ZrCu3S4 (P-43m)

This crystal was modelled from ZrAg3S4 (P-43m; itself a constructed crystal) by replacing Ag by Cu.

We optimised the atoms and lattice with plane-wave r2SCAN in VASP, keeping the symmetry. For comparison we relaxed it with PBEsol (VASP), the machine-learned potential PET-OMat-S and OFR2 (VASP).

Computing times, on virtual CPUs of a shared Intel Xeon server
Method | k-points | One run
r2SCAN (VASP) | 6×6×6 | 3.2 min on 2 CPUs
PBEsol (VASP) | 6×6×6 | 73 s on 1 CPU
OFR2 (VASP) | 6×6×6 | 33 s on 16 CPUs
PET-OMat-S | n/a | under 1 s on 1 CPU
One run is the wall time to compute the 8-atom cell from scratch, at fixed geometry with those k-points, plus any analysis of its bands, orbitals and charges, which differs between methods.

The formation energy's elemental references include the S8 molecule. OFR2 is an orbital-free form of r2SCAN, made for metals, which takes the density's Laplacian in place of the kinetic energy density. The density of states is a broadened average over interpolated bands, and can be 20% or more from the value at the Fermi level itself.

The crystal is cubic (P-43m). Its primitive cell in JSON:
{"lattice_angstrom": [[5.5466, 0.0, 0.0], [0.0, 5.5466, 0.0], [0.0, 0.0, 5.5466]], "species": ["S", "S", "S", "S", "Zr", "Cu", "Cu", "Cu"], "fractional": [[0.2506, 0.2506, 0.2506], [0.2506, 0.7494, 0.7494], [0.7494, 0.7494, 0.2506], [0.7494, 0.2506, 0.7494], [0.5, 0.5, 0.5], [0.0, 0.5, 0.5], [0.5, 0.0, 0.5], [0.5, 0.5, 0.0]]}

Property | r2SCAN | PBEsol | PET-OMat-S | OFR2
Formation energy (eV/atom) | −0.697 | −0.592 | −0.605 | n/a
Volume per atom (Å³) | 21.33 | 20.47 | 21.81 | 20.67
Bulk modulus (GPa) | 33 | 37 | 36 | n/a
Density of states at E_F (states/eV per atom) | 1.05 | 1.00 | n/a | 1.02
Shear modulus (GPa) | 17 | 18 | 20 | n/a
Debye temperature from elasticity (K) | 248 | 252 | 266 | n/a
Highest phonon at Γ (cm⁻¹) | n/a | 409 | 405 | n/a

It has no band gap in r2SCAN, and the states at the Fermi level are mainly Cu d and S p. The hybrid HSE06 in the program VASP has no result, as it failed a test of convergence.

At 0 K, PBEsol finds no imaginary vibration at the zone centre.